Relaxed structures from a DFT study of interstitial H in amorphous In-Zn oxide (In:Zn = 1:2)

They can include metastable forms and reference structures, such as a clean host or a free molecule. Learned potentials proposed many of the starting structures, and made any amorphous part.

A periodic cell (HIn24O84Zn48, charge +1), relaxed in HSE06:
157
Lattice="12.5277 0 0 0 12.5277 0 0 0 12.5277" pbc="T T T"
Zn 10.678 7.654 -0.001
In 5.391 1.081 0.147
Zn 10.309 2.497 0.153
O 1.916 6.637 0.318
O 10.827 11.799 0.287
O 5.688 3.261 0.445
O 9.115 6.642 0.54
Zn 4.604 7.784 0.472
O 6.601 8.503 0.506
O 1.448 0.189 0.751
O 7.422 1.089 0.809
O 9.033 3.827 0.957
O 11.479 9.061 0.987
In 2.788 2.657 1.169
O 8.054 10.889 1.207
Zn 12.202 0.219 1.412
Zn 5.1 5.013 1.376
In 0.979 9.467 1.717
O 3.082 10.204 1.667
O 11.134 1.791 1.815
In 7.266 3.087 1.834
O 4.115 1.131 1.863
O 0.075 5.193 1.94
Zn 10.419 10.559 1.902
Zn 2.845 12.09 1.929
Zn 12.311 3.284 2.079
Zn 8.723 5.629 2.154
Zn 7.646 9.128 2.176
O 3.496 4.398 2.292
In 2.183 6.149 2.347
O 4.197 7.262 2.308
O 6.78 5.26 2.388
In 7.875 0.056 2.568
O 12.364 11.057 2.605
O 1.395 2.26 2.654
O 1.773 8.141 3.108
O 9.351 9.45 3.118
Zn 3.673 8.969 3.171
O 8.435 2.087 3.331
O 6.056 12.164 3.304
Zn 5.772 6.718 3.363
O 9.725 12.189 3.422
O 6.64 8.385 3.602
H 1.947 0.727 3.695
O 5.901 2.843 3.701
O 9.763 5.96 3.697
In 4.651 1.132 3.918
Zn 10.163 7.944 3.889
O 2.565 12.524 3.874
In 10.439 1.689 4.003
Zn 4.44 4.119 4.042
In 11.856 5.559 3.965
O 11.782 3.39 4.109
O 1.572 5.259 4.31
In 1.358 3.143 4.499
O 11.902 7.563 4.514
Zn 9.17 10.763 4.632
In 12.195 11.312 4.616
Zn 5.79 10.93 4.721
Zn 1.029 8.379 4.945
O 4.259 9.71 4.881
O 3.409 2.689 5.001
O 4.597 5.858 4.96
In 7.587 2.897 5.072
Zn 7.434 8.675 5.287
O 1.214 10.256 5.334
O 11.663 0.596 5.379
O 7.499 4.927 5.554
O 9.157 7.923 5.632
O 4.674 12.421 5.623
O 7.506 10.675 5.667
In 2.908 11.329 5.729
O 9.599 2.688 5.848
Zn 2.689 5.839 5.825
O 10.659 10.506 5.86
In 9.274 5.873 5.958
O 11.246 5.296 6.098
O 0.861 2.763 6.503
Zn 11.441 3.373 6.468
In 5.988 5.981 6.485
O 1.559 7.282 6.525
O 6.9 1.8 6.65
Zn 4.649 8.908 6.733
O 6.376 8.003 6.773
Zn 10.136 8.942 6.923
Zn 10.904 12.141 6.988
In 2.903 2.614 7.068
Zn 12.347 6.564 7.09
Zn 5.447 0.58 7.209
O 2.303 0.426 7.411
O 2.953 4.73 7.411
O 3.244 10.051 7.422
Zn 9.165 1.988 7.655
In 7.789 11.289 7.703
O 9.314 0.08 7.923
Zn 6.327 3.083 8.02
O 8.763 6.396 8.017
O 4.592 2.104 8.149
O 11.438 8.121 8.098
Zn 2.321 8.176 8.052
O 12.526 11.673 8.101
In 0.487 1.315 8.244
O 6.02 4.984 8.231
O 4.172 7.504 8.227
O 8.767 9.57 8.245
O 11.208 2.417 8.281
Zn 7.625 7.959 8.4
O 5.916 11.651 8.392
O 12.218 5.351 8.719
In 2.06 11.183 8.673
Zn 4.134 5.564 8.813
Zn 1.525 4.856 8.884
Zn 12.063 9.837 8.857
O 8.045 2.945 8.991
Zn 8.096 4.953 9.16
O 1.849 2.836 9.262
O 1.342 9.216 9.357
In 10.802 6.777 9.618
Zn 11.204 3.78 9.661
Zn 4.785 8.179 9.914
O 2.346 6.293 9.973
In 3.879 2.358 10.063
O 6.665 8.369 10.083
Zn 9.274 9.907 10.131
Zn 5.14 12.029 10.094
O 9.86 5.024 10.181
O 4.282 4.309 10.316
O 11.064 10.698 10.282
O 3.118 11.711 10.335
O 0.33 0.89 10.447
Zn 7.844 1.64 10.41
O 5.923 1.321 10.601
Zn 11.07 0.126 10.664
O 9.522 8.091 10.818
O 8.06 11.237 10.86
O 7.431 5.37 11.006
Zn 0.816 2.729 11.082
In 1.559 7.912 11.143
O 9.566 1.296 11.25
Zn 5.83 4.506 11.415
O 12.105 6.916 11.356
O 3.758 8.642 11.439
Zn 1.914 0.222 11.468
Zn 3.051 5.375 11.631
In 7.665 7.329 11.618
O 11.689 3.593 11.654
O 3.382 1.591 11.863
Zn 9.177 4.912 11.939
Zn 11.869 10.284 11.976
In 6.751 10.345 12.134
Zn 3.274 10.408 12.107
O 5.083 11.495 12.062
O 1.238 9.789 12.156
O 1.827 3.884 12.283
O 4.838 6.008 12.294
Zn 8.926 12.26 12.351
Zn 0.256 5.321 12.462

A periodic cell (HIn24O84Zn48, charge +1), relaxed in r2SCAN:
157
Lattice="12.5277 0 0 0 12.5277 0 0 0 12.5277" pbc="T T T"
Zn 10.287 2.536 0.145
In 5.323 1.027 0.218
O 10.801 11.815 0.245
H 1.193 11.415 0.345
O 1.889 6.785 0.368
O 5.528 3.259 0.516
O 9.092 6.609 0.543
Zn 4.586 7.845 0.485
O 6.584 8.507 0.525
O 1.314 12.357 0.626
O 7.368 1.125 0.799
O 8.982 3.824 0.969
O 11.408 9.032 0.974
O 8.088 10.877 1.136
In 2.879 2.814 1.184
Zn 5.122 5.153 1.414
Zn 12.074 0.241 1.467
In 0.905 9.36 1.725
O 2.999 10.355 1.735
O 11.087 1.839 1.802
In 7.192 3.126 1.855
O 0.046 5.207 1.919
Zn 10.359 10.551 1.887
O 3.983 1.085 1.956
Zn 12.363 3.312 2.085
Zn 8.772 5.609 2.191
Zn 7.623 9.123 2.163
O 3.518 4.497 2.284
O 4.212 7.326 2.313
Zn 2.568 12.213 2.275
O 1.325 2.088 2.363
O 6.805 5.319 2.389
In 2.172 6.22 2.393
In 7.869 0.043 2.525
O 12.314 11.028 2.547
O 9.33 9.41 3.107
O 1.806 8.231 3.175
Zn 3.672 9.047 3.156
O 8.373 2.085 3.328
O 6.046 12.143 3.262
Zn 5.752 6.741 3.429
O 9.726 12.195 3.357
O 6.626 8.418 3.626
O 5.853 2.946 3.724
O 9.831 5.878 3.728
Zn 10.194 7.895 3.836
In 4.745 1.171 3.939
In 10.386 1.705 3.959
In 11.995 5.462 4.03
O 11.92 3.241 4.138
Zn 4.224 4.108 4.085
O 1.958 12.439 4.147
O 1.619 5.4 4.259
O 11.928 7.531 4.442
In 1.16 1.927 4.486
Zn 9.239 10.768 4.598
In 12.455 11.293 4.573
Zn 5.809 10.897 4.689
O 3.29 2.548 4.909
O 4.27 9.702 4.891
O 4.599 5.849 4.958
Zn 1.025 8.305 5.008
In 7.583 2.934 5.086
O 11.811 0.634 5.214
Zn 7.496 8.691 5.281
O 7.532 4.956 5.599
O 9.217 7.938 5.617
O 1.182 10.109 5.633
O 7.545 10.703 5.618
O 4.657 12.395 5.573
In 2.898 11.277 5.739
O 9.622 2.686 5.832
Zn 2.625 5.785 5.813
O 10.752 10.548 5.781
In 9.331 5.885 5.969
O 11.307 5.275 6.135
Zn 11.518 3.348 6.411
O 0.86 2.591 6.512
In 5.979 5.996 6.496
O 6.818 1.774 6.589
O 1.569 7.249 6.606
Zn 4.714 8.919 6.747
O 6.429 8.024 6.782
Zn 10.198 9.01 6.871
Zn 11.003 12.159 6.893
In 2.902 2.66 7.01
Zn 5.355 0.572 7.196
Zn 12.374 6.553 7.156
O 2.964 4.747 7.429
O 2.376 0.423 7.474
O 3.352 10.044 7.485
In 7.818 11.369 7.648
Zn 9.266 2.03 7.692
O 9.402 0.111 7.805
Zn 6.338 3.065 7.977
O 4.583 2.142 8.132
O 8.812 6.445 8.071
Zn 2.37 8.193 8.064
O 11.445 8.151 8.085
O 0.013 11.718 8.106
O 6.061 4.975 8.249
O 8.787 9.613 8.193
In 0.511 1.331 8.304
O 11.217 2.465 8.285
O 4.229 7.49 8.253
Zn 7.648 8.015 8.418
O 5.938 11.697 8.387
In 2.11 11.191 8.687
O 12.229 5.367 8.777
Zn 4.175 5.572 8.832
Zn 12.076 9.873 8.806
Zn 1.549 4.903 8.932
O 8.041 2.925 8.966
Zn 8.064 4.954 9.148
O 1.846 2.879 9.31
O 1.354 9.253 9.354
In 10.73 6.803 9.588
Zn 11.205 3.808 9.671
Zn 4.762 8.221 9.937
O 2.358 6.364 9.99
In 3.888 2.372 10.071
O 6.656 8.463 10.13
Zn 9.273 9.934 10.079
Zn 5.161 12.043 10.091
O 9.823 5.018 10.183
O 11.061 10.716 10.246
O 4.26 4.338 10.34
Zn 7.796 1.668 10.428
O 3.149 11.749 10.379
O 0.297 0.961 10.504
O 5.87 1.356 10.643
Zn 11.059 0.137 10.711
O 9.464 8.119 10.82
O 8.069 11.307 10.773
O 7.389 5.323 11.013
Zn 0.81 2.844 11.093
In 1.537 7.993 11.141
O 9.538 1.334 11.246
O 12.084 6.959 11.337
Zn 1.937 0.359 11.372
Zn 5.79 4.472 11.472
O 3.742 8.724 11.466
Zn 3.047 5.469 11.648
In 7.614 7.286 11.639
O 11.666 3.642 11.675
O 3.327 1.63 11.922
Zn 9.158 4.879 11.938
Zn 11.741 10.213 11.951
In 6.8 10.28 12.005
O 5.136 11.484 12.066
O 1.168 9.882 12.195
Zn 3.363 10.479 12.248
O 1.833 4.005 12.28
O 4.85 6.074 12.279
Zn 8.888 12.29 12.322
Zn 0.23 5.395 12.479
Zn 10.63 7.615 12.512

A periodic cell (HIn24O84Zn48, charge +1), relaxed in HSE06:
157
Lattice="12.5277 0 0 0 12.5277 0 0 0 12.5277" pbc="T T T"
Zn 10.296 2.551 0.14
In 5.32 1.059 0.216
H 1.202 11.421 0.344
O 10.799 11.821 0.257
O 1.885 6.765 0.366
O 5.572 3.264 0.498
O 9.085 6.631 0.535
Zn 4.609 7.825 0.491
O 6.607 8.513 0.507
O 1.317 12.358 0.618
O 7.358 1.111 0.813
O 8.976 3.832 0.943
O 11.413 9.045 0.977
In 2.857 2.807 1.192
O 8.089 10.885 1.2
Zn 5.123 5.107 1.412
Zn 12.076 0.247 1.466
In 0.9 9.396 1.722
O 2.982 10.364 1.741
O 11.089 1.847 1.803
In 7.21 3.126 1.846
O 0.046 5.206 1.938
Zn 10.362 10.559 1.897
O 3.986 1.104 1.954
Zn 12.368 3.309 2.112
Zn 8.774 5.612 2.179
Zn 7.661 9.097 2.179
O 3.509 4.481 2.282
O 4.191 7.331 2.321
Zn 2.566 12.228 2.276
O 1.326 2.078 2.378
O 6.804 5.305 2.386
In 2.173 6.218 2.384
In 7.859 0.062 2.549
O 12.315 11.041 2.56
O 1.755 8.225 3.148
O 9.367 9.396 3.121
Zn 3.635 9.046 3.155
O 8.384 2.101 3.316
O 6.044 12.167 3.277
Zn 5.74 6.735 3.412
O 9.705 12.209 3.373
O 6.639 8.395 3.613
O 5.86 2.931 3.715
O 9.859 5.889 3.706
In 4.74 1.179 3.94
Zn 10.228 7.889 3.873
In 10.391 1.698 3.955
In 12.006 5.454 4.046
O 11.93 3.227 4.149
Zn 4.232 4.096 4.078
O 1.624 5.429 4.25
O 1.965 12.445 4.156
In 1.164 1.911 4.495
O 11.911 7.486 4.611
Zn 9.252 10.762 4.6
In 12.457 11.3 4.578
Zn 5.796 10.91 4.689
O 3.289 2.546 4.918
O 4.264 9.701 4.883
O 4.615 5.828 4.962
Zn 1.041 8.298 5.011
In 7.591 2.917 5.074
O 11.814 0.628 5.202
Zn 7.48 8.684 5.277
O 7.568 4.934 5.565
O 9.198 7.93 5.62
O 1.195 10.116 5.591
O 7.539 10.694 5.605
O 4.639 12.403 5.567
In 2.902 11.269 5.735
O 9.618 2.639 5.817
Zn 2.633 5.792 5.813
O 10.761 10.545 5.785
In 9.342 5.885 5.95
O 11.287 5.23 6.132
Zn 11.518 3.312 6.403
O 0.87 2.561 6.514
In 6.03 5.969 6.454
O 6.789 1.79 6.562
O 1.577 7.244 6.619
Zn 4.674 8.882 6.741
O 6.4 7.994 6.753
Zn 10.183 9.002 6.873
Zn 11.006 12.149 6.902
In 2.9 2.655 7.011
Zn 12.338 6.575 7.101
Zn 5.343 0.577 7.193
O 2.95 4.732 7.422
O 2.378 0.424 7.504
O 3.339 10.054 7.474
In 7.811 11.355 7.619
Zn 9.271 2.014 7.687
O 9.383 0.093 7.786
Zn 6.332 3.056 7.971
O 8.787 6.421 8.022
O 4.566 2.143 8.143
Zn 2.349 8.164 8.106
O 11.433 8.159 8.096
O 0.022 11.725 8.116
O 6.05 4.966 8.203
O 8.764 9.614 8.187
In 0.528 1.33 8.318
O 11.228 2.448 8.287
O 4.212 7.502 8.271
Zn 7.638 7.993 8.384
O 5.966 11.729 8.393
In 2.119 11.185 8.687
O 12.225 5.389 8.756
Zn 4.185 5.569 8.791
Zn 12.081 9.878 8.83
Zn 1.542 4.922 8.916
O 8.042 2.924 8.951
Zn 8.071 4.959 9.136
O 1.842 2.887 9.319
O 1.355 9.262 9.376
Zn 11.203 3.83 9.646
In 10.769 6.809 9.601
O 2.338 6.378 9.994
Zn 4.775 8.222 9.953
In 3.88 2.401 10.073
O 6.666 8.409 10.087
Zn 9.248 9.935 10.074
Zn 5.171 12.06 10.098
O 9.829 5.046 10.17
O 4.268 4.355 10.321
O 11.042 10.723 10.252
Zn 7.796 1.682 10.421
O 3.153 11.739 10.376
O 0.305 0.962 10.508
O 5.866 1.372 10.65
Zn 11.059 0.145 10.703
O 9.489 8.122 10.808
O 8.056 11.275 10.84
O 7.39 5.359 10.994
Zn 0.806 2.848 11.094
O 9.533 1.334 11.248
In 1.541 7.991 11.161
O 12.091 6.967 11.348
Zn 1.951 0.36 11.364
Zn 5.794 4.505 11.458
O 3.748 8.719 11.485
Zn 3.04 5.466 11.636
In 7.642 7.321 11.605
O 11.666 3.653 11.657
O 3.33 1.647 11.915
Zn 9.143 4.913 11.925
Zn 11.739 10.229 11.955
In 6.791 10.337 12.116
O 5.128 11.511 12.085
O 1.166 9.879 12.2
Zn 3.362 10.475 12.245
O 1.837 3.993 12.29
O 4.832 6.053 12.301
Zn 8.895 12.301 12.339
Zn 0.238 5.391 12.492
Zn 10.635 7.628 12.513

A periodic cell (HIn24O84Zn48, charge +1), relaxed in r2SCAN:
157
Lattice="12.5277 0 0 0 12.5277 0 0 0 12.5277" pbc="T T T"
Zn 10.358 2.54 0.145
In 5.384 0.994 0.193
O 10.804 11.834 0.21
O 1.863 6.659 0.325
O 5.625 3.193 0.505
O 9.13 6.619 0.548
Zn 4.631 7.742 0.5
O 6.596 8.466 0.518
O 1.414 0.41 0.806
O 7.441 1.077 0.779
O 11.445 9.086 0.911
In 2.563 2.292 0.952
O 9.048 3.824 0.972
O 8.111 10.838 1.139
Zn 12.105 0.226 1.361
Zn 5.029 4.879 1.473
In 0.938 9.493 1.638
O 3.018 10.342 1.694
O 11.221 1.884 1.811
In 7.272 3.096 1.838
Zn 10.359 10.547 1.834
O 4.011 1.042 1.921
O 12.489 5.316 1.929
Zn 12.35 3.42 2.161
Zn 8.74 5.637 2.191
Zn 7.647 9.099 2.154
O 4.148 7.332 2.337
Zn 2.577 12.132 2.255
O 6.768 5.274 2.369
In 2.104 6.3 2.391
In 7.886 0.007 2.528
O 3.42 4.497 2.516
O 12.329 11.081 2.503
O 1.607 2.789 2.684
H 2.639 3.82 2.699
O 1.712 8.3 3.122
O 9.366 9.406 3.091
Zn 3.638 9.046 3.16
O 6.048 12.162 3.243
O 8.398 2.063 3.324
O 9.759 12.191 3.342
Zn 5.726 6.715 3.368
O 6.635 8.375 3.589
O 5.886 2.925 3.733
O 9.799 5.91 3.734
In 4.714 1.182 3.911
Zn 10.194 7.912 3.884
In 10.409 1.696 3.952
O 1.976 -0.001 4.1
In 11.946 5.495 4.074
O 11.884 3.257 4.187
Zn 4.374 4.11 4.261
O 1.548 5.533 4.274
In 12.432 11.313 4.53
In 1.17 1.963 4.565
Zn 9.239 10.76 4.576
O 11.856 7.533 4.688
Zn 5.801 10.922 4.671
O 4.266 9.726 4.863
O 3.362 2.568 4.996
O 4.616 5.89 5.002
Zn 1.025 8.32 4.988
In 7.601 2.902 5.097
O 11.837 0.645 5.223
Zn 7.447 8.704 5.256
O 1.2 10.147 5.545
O 7.505 4.925 5.635
O 9.158 7.951 5.626
O 7.544 10.718 5.589
O 4.662 12.406 5.552
In 2.89 11.32 5.725
O 9.621 2.635 5.835
Zn 2.623 5.805 5.808
O 10.754 10.555 5.756
In 9.287 5.901 5.981
O 11.242 5.247 6.16
Zn 11.492 3.336 6.428
O 0.861 2.616 6.549
In 5.987 6.026 6.549
O 6.864 1.744 6.622
O 1.568 7.269 6.596
Zn 4.709 8.945 6.731
O 6.417 8.061 6.788
Zn 10.187 9.016 6.845
Zn 10.999 12.146 6.889
In 2.907 2.682 7.061
Zn 12.334 6.596 7.075
Zn 5.362 0.568 7.182
O 2.966 4.771 7.427
O 3.328 10.037 7.442
O 2.388 0.404 7.458
In 7.809 11.379 7.629
Zn 9.257 2.011 7.696
O 9.413 0.093 7.828
Zn 6.359 3.068 7.98
Zn 2.385 8.184 8.044
O 4.611 2.135 8.121
O 8.772 6.458 8.073
O 11.423 8.156 8.062
O 0.027 11.69 8.063
O 8.791 9.634 8.182
In 0.521 1.298 8.294
O 11.223 2.434 8.3
O 6.048 4.971 8.28
O 4.238 7.488 8.264
Zn 7.651 8.049 8.417
O 5.918 11.666 8.364
O 12.218 5.382 8.734
In 2.103 11.161 8.671
Zn 12.081 9.854 8.786
Zn 1.523 4.906 8.899
Zn 4.152 5.568 8.872
O 8.066 2.946 8.965
Zn 8.056 4.969 9.161
O 1.859 2.861 9.271
O 1.35 9.209 9.332
Zn 11.2 3.828 9.635
In 10.75 6.811 9.577
Zn 4.781 8.221 9.937
In 3.912 2.338 10.048
O 2.378 6.291 10.009
O 6.673 8.485 10.143
Zn 9.295 9.95 10.065
Zn 5.168 12.013 10.089
O 9.827 5.036 10.179
O 11.077 10.733 10.209
Zn 7.832 1.672 10.412
O 4.28 4.296 10.358
O 3.148 11.622 10.373
O 0.342 0.872 10.491
Zn 11.045 0.152 10.65
O 5.933 1.317 10.616
O 9.495 8.136 10.81
O 8.09 11.305 10.781
Zn 0.786 2.761 11.02
O 7.396 5.342 11.035
In 1.559 7.943 11.128
O 9.578 1.364 11.232
O 12.093 6.948 11.317
Zn 1.87 0.066 11.48
Zn 5.805 4.477 11.49
O 3.769 8.635 11.492
O 11.696 3.653 11.635
In 7.675 7.301 11.63
Zn 3.019 5.35 11.677
O 3.417 1.412 11.778
Zn 9.182 4.884 11.941
Zn 11.825 10.275 11.898
In 6.823 10.248 11.996
O 5.161 11.442 12.05
O 1.232 9.889 12.103
Zn 3.363 10.426 12.191
O 1.834 3.842 12.274
Zn 8.886 12.316 12.308
O 4.774 5.922 12.42
Zn 0.208 5.351 12.468
Zn 10.673 7.63 12.509

A periodic cell (HIn24O84Zn48, charge +1), relaxed in HSE06:
157
Lattice="12.5277 0 0 0 12.5277 0 0 0 12.5277" pbc="T T T"
Zn 10.67 7.655 0.046
Zn 10.358 2.554 0.127
In 5.378 1.022 0.187
O 10.804 11.839 0.221
O 1.906 6.644 0.365
O 5.651 3.196 0.492
O 9.138 6.607 0.506
Zn 4.68 7.721 0.536
O 6.643 8.457 0.499
O 1.414 0.414 0.794
O 7.427 1.066 0.784
O 9.026 3.834 0.884
O 11.45 9.11 0.943
In 2.54 2.28 0.952
O 8.102 10.844 1.189
Zn 12.105 0.24 1.357
Zn 5.05 4.858 1.485
In 0.935 9.523 1.659
O 3.006 10.358 1.705
O 11.229 1.905 1.798
In 7.291 3.1 1.817
O 4.007 1.054 1.911
Zn 10.362 10.578 1.854
O 12.513 5.312 1.967
Zn 12.38 3.415 2.191
Zn 8.751 5.621 2.151
Zn 7.682 9.079 2.171
Zn 2.571 12.15 2.259
O 6.786 5.255 2.365
In 2.145 6.312 2.418
O 4.166 7.336 2.376
In 7.869 0.024 2.537
O 12.339 11.107 2.518
O 3.468 4.522 2.576
O 1.634 2.78 2.696
H 2.722 3.84 2.726
O 1.691 8.303 3.113
O 9.406 9.399 3.102
Zn 3.626 9.058 3.154
O 8.421 2.074 3.288
O 6.047 12.184 3.262
O 9.74 12.203 3.34
Zn 5.734 6.695 3.433
O 6.664 8.352 3.584
O 5.896 2.882 3.716
O 9.862 5.931 3.667
In 4.695 1.183 3.904
In 10.418 1.689 3.938
Zn 10.248 7.921 3.91
O 1.98 0.013 4.108
In 11.989 5.493 4.091
O 11.902 3.246 4.198
Zn 4.456 4.114 4.317
O 1.577 5.585 4.298
In 12.425 11.324 4.538
In 1.196 1.96 4.567
Zn 9.25 10.761 4.572
Zn 5.784 10.934 4.677
O 11.868 7.5 4.808
O 4.242 9.743 4.852
O 3.383 2.578 5.015
Zn 1.054 8.31 5.001
In 7.598 2.828 5.076
O 4.712 5.871 5.098
O 11.829 0.64 5.212
Zn 7.443 8.709 5.262
O 7.531 4.862 5.442
O 1.196 10.155 5.506
O 4.627 12.409 5.539
O 9.156 7.928 5.611
O 7.545 10.725 5.574
In 2.874 11.318 5.732
O 9.616 2.575 5.81
Zn 2.698 5.845 5.825
In 9.277 5.857 5.846
O 10.755 10.546 5.763
O 11.204 5.213 6.155
Zn 11.491 3.299 6.394
O 0.874 2.579 6.544
O 6.851 1.689 6.599
In 6.23 6.012 6.59
O 1.584 7.27 6.623
O 6.338 8.106 6.739
Zn 4.623 8.903 6.709
Zn 10.154 9.002 6.846
Zn 11 12.136 6.894
Zn 12.293 6.629 7.009
In 2.906 2.687 7.062
Zn 5.322 0.533 7.18
O 2.915 4.755 7.436
O 3.286 10.036 7.437
O 2.372 0.383 7.479
In 7.801 11.378 7.598
Zn 9.269 1.989 7.685
O 9.403 0.07 7.829
O 8.261 6.342 7.757
Zn 6.345 2.981 7.97
O 4.569 2.086 8.14
Zn 2.362 8.141 8.121
O 11.384 8.155 8.089
O 0.021 11.699 8.083
O 5.939 4.842 8.211
O 8.757 9.628 8.173
In 0.532 1.3 8.302
O 11.232 2.438 8.283
O 4.22 7.494 8.326
Zn 7.562 8.086 8.369
O 5.941 11.674 8.375
O 12.234 5.432 8.722
In 2.104 11.15 8.684
Zn 4.161 5.547 8.815
Zn 12.082 9.863 8.803
O 8.071 2.93 8.948
Zn 1.529 4.927 8.898
Zn 7.994 4.961 9.112
O 1.84 2.865 9.286
O 1.336 9.213 9.375
Zn 11.16 3.888 9.559
In 10.954 6.863 9.702
O 9.799 5.168 10.04
O 2.338 6.317 10.042
Zn 4.791 8.22 9.979
In 3.891 2.373 10.051
O 6.685 8.465 10.134
Zn 9.276 9.941 10.056
Zn 5.175 12.031 10.097
O 11.064 10.725 10.224
Zn 7.827 1.676 10.409
O 4.258 4.319 10.365
O 3.138 11.618 10.386
O 0.322 0.891 10.491
Zn 11.033 0.145 10.637
O 5.925 1.334 10.62
O 9.549 8.134 10.802
O 8.086 11.268 10.834
Zn 0.736 2.79 11.01
O 7.39 5.363 10.993
O 9.569 1.352 11.231
In 1.614 7.959 11.194
O 12.147 6.975 11.428
Zn 1.868 0.107 11.455
Zn 5.801 4.503 11.486
O 3.791 8.64 11.544
O 11.636 3.709 11.571
In 7.715 7.318 11.584
Zn 3.019 5.35 11.679
O 3.414 1.442 11.774
Zn 9.197 4.909 11.848
Zn 11.825 10.281 11.914
O 1.229 9.878 12.133
In 6.818 10.278 12.075
O 5.166 11.464 12.061
Zn 3.371 10.439 12.207
O 1.796 3.83 12.293
Zn 8.889 12.317 12.321
O 4.773 5.91 12.445
Zn 0.254 5.348 12.521

A periodic cell (HIn24O84Zn48, charge -1), relaxed in r2SCAN:
157
Lattice="12.5277 0 0 0 12.5277 0 0 0 12.5277" pbc="T T T"
Zn 10.289 2.444 0.109
In 5.296 1.009 0.263
O 1.928 6.662 0.3
O 10.743 11.726 0.401
O 5.57 3.254 0.465
O 9.197 6.594 0.483
Zn 4.635 7.768 0.451
O 6.611 8.455 0.485
O 7.363 1.124 0.792
O 1.298 12.347 0.751
O 9.037 3.81 0.931
O 11.548 9.058 0.907
O 7.963 10.855 1.142
In 2.852 2.779 1.221
Zn 5.148 5.081 1.341
Zn 12.107 0.234 1.429
In 0.994 9.568 1.705
O 11.082 1.817 1.806
In 7.237 3.126 1.793
O 3.065 10.379 1.849
O 0.009 5.206 1.915
Zn 10.444 10.469 1.905
O 4.026 1.106 2.054
Zn 12.306 3.312 2.1
Zn 8.823 5.622 2.136
Zn 7.63 9.141 2.149
O 3.518 4.513 2.233
O 6.851 5.36 2.278
O 4.216 7.32 2.288
Zn 2.533 12.301 2.267
In 2.167 6.229 2.351
In 7.922 0.047 2.481
O 1.315 2.195 2.457
O 12.279 11.007 2.655
O 1.776 8.236 3.106
O 9.373 9.398 3.092
Zn 3.696 9.006 3.182
O 8.402 2.131 3.326
O 6.14 12.208 3.338
Zn 5.782 6.692 3.362
O 9.713 12.214 3.434
O 5.89 3.039 3.557
O 6.674 8.35 3.58
O 9.852 5.906 3.7
Zn 10.243 7.907 3.861
In 4.879 1.249 4.027
In 10.371 1.679 3.998
Zn 4.254 4.12 4.022
In 11.993 5.459 4.031
O 11.863 3.234 4.191
O 1.614 5.416 4.23
O 1.908 12.456 4.164
In 1.181 1.955 4.529
O 11.922 7.501 4.613
Zn 9.232 10.756 4.609
In 12.47 11.331 4.647
Zn 5.861 10.924 4.721
O 3.319 2.575 4.864
O 4.607 5.848 4.924
O 4.318 9.696 4.887
In 7.575 3.015 5.047
Zn 1.075 8.303 4.956
O 11.798 0.661 5.327
Zn 7.493 8.644 5.252
O 7.536 5.041 5.555
O 9.245 7.965 5.625
O 1.221 10.092 5.626
O 7.571 10.592 5.616
O 4.695 12.38 5.591
In 2.927 11.294 5.698
Zn 2.636 5.737 5.795
O 10.738 10.603 5.842
O 9.537 2.607 5.905
In 9.336 5.924 5.978
O 11.284 5.25 6.135
O 6.12 2.233 6.231
Zn 11.527 3.334 6.398
O 0.931 2.677 6.517
In 5.935 5.975 6.503
O 1.615 7.235 6.573
Zn 4.773 8.949 6.75
H 7.771 0.538 6.827
O 6.446 7.99 6.772
Zn 10.21 9.035 6.895
In 3.03 2.601 6.96
Zn 11.061 12.17 6.972
Zn 12.381 6.582 7.078
Zn 5.507 0.563 7.188
O 2.343 0.43 7.287
O 3.036 4.699 7.398
O 3.392 10.059 7.465
In 7.945 11.475 7.659
Zn 9.339 1.936 7.768
Zn 6.203 3.077 7.992
Zn 2.41 8.226 7.998
O 8.829 6.458 8.07
O 11.478 8.155 8.073
O 0.094 11.689 8.138
O 4.555 2.006 8.248
O 4.244 7.476 8.237
O 8.801 9.663 8.198
In 0.589 1.356 8.28
O 11.271 2.486 8.257
O 6.07 5.008 8.288
O 9.789 0.081 8.358
Zn 7.666 8.044 8.392
O 5.98 11.664 8.411
In 2.163 11.239 8.637
O 12.266 5.378 8.721
O 7.955 2.845 8.873
Zn 1.568 4.843 8.885
Zn 4.155 5.542 8.877
Zn 12.146 9.84 8.859
Zn 8.058 4.922 9.114
O 1.799 2.865 9.329
O 1.446 9.261 9.338
In 10.753 6.774 9.546
Zn 11.284 3.822 9.648
Zn 4.795 8.182 9.924
O 2.404 6.288 9.965
Zn 10.877 0.174 10.086
In 3.756 2.192 10.134
O 9.831 4.971 10.101
O 6.688 8.41 10.109
Zn 9.322 9.899 10.096
Zn 5.157 12.059 10.06
O 3.129 12.248 10.133
O 4.238 4.189 10.314
O 11.107 10.678 10.274
Zn 7.754 1.665 10.45
O 0.231 0.894 10.465
O 5.872 1.318 10.71
O 9.504 8.077 10.78
O 8.075 11.224 10.796
O 7.426 5.273 11.007
Zn 0.754 2.701 11.138
In 1.584 7.931 11.117
O 9.511 1.297 11.196
O 12.12 6.908 11.285
Zn 5.799 4.411 11.379
Zn 1.83 0.173 11.531
O 3.806 8.712 11.462
Zn 3.044 5.34 11.626
In 7.668 7.249 11.616
O 11.633 3.626 11.654
Zn 9.244 4.851 11.893
O 3.29 1.572 12.044
In 6.726 10.267 11.998
Zn 11.939 10.431 11.974
O 5.018 11.439 12.022
O 1.327 9.815 12.124
O 4.852 6.014 12.207
O 1.779 3.915 12.272
Zn 8.989 12.193 12.252
Zn 3.324 10.394 12.399
Zn 0.239 5.343 12.458
Zn 10.718 7.671 12.463
